Relaxed surfaces of RePt3 (R-3m)

Miller indices refer to the conventional cell with roughly a = 2.8 Å, c = 27.2 Å. A slab's termination, or an adsorbate's site, needn't be the most stable one. Unless it was free, the lattice is the bulk crystal's, which may come from another functional.

A (0001) slab (6 Pt and 2 Re atoms), relaxed in r2SCAN+rVV10 with the first 4 atoms held:
8
Lattice="2.7576 0 0 -1.3788 2.3881 0 0 0 30.2812" pbc="T T F"
Re 1.379 0.796 11.787
Pt 0 0 13.968
Pt 0 1.592 16.313
Pt 1.379 0.796 18.659
Pt 0 0 7.298
Pt 0 1.592 9.634
Re 0 0 20.805
Pt 0 1.592 23.017

A (10-14) slab (21 Pt and 7 Re atoms), relaxed in r2SCAN+rVV10:
28
Lattice="2.7576 0 0 0 9.5971 0 0 0 28.0917" pbc="T T F"
Pt 0 1.473 7.24
Pt 0 6.49 7.225
Pt 1.379 3.986 7.309
Re 1.379 8.789 7.428
Re 0 0.017 9.494
Pt 1.379 7.247 9.516
Pt 1.379 2.325 9.571
Pt 0 4.791 9.555
Re 1.379 0.809 11.797
Pt 0 3.122 11.829
Pt 1.379 5.602 11.796
Pt 0 8.089 11.757
Re 0 1.585 14.046
Pt 0 6.383 14.046
Pt 1.379 8.859 14.012
Pt 1.379 3.908 14.079
Pt 0 0.047 16.263
Re 1.379 2.36 16.295
Pt 0 4.678 16.335
Pt 1.379 7.164 16.296
Pt 1.379 0.845 18.52
Pt 0 7.976 18.537
Re 0 3.153 18.598
Pt 1.379 5.519 18.576
Re 1.379 3.977 20.664
Pt 1.379 8.78 20.783
Pt 0 1.697 20.851
Pt 0 6.276 20.867
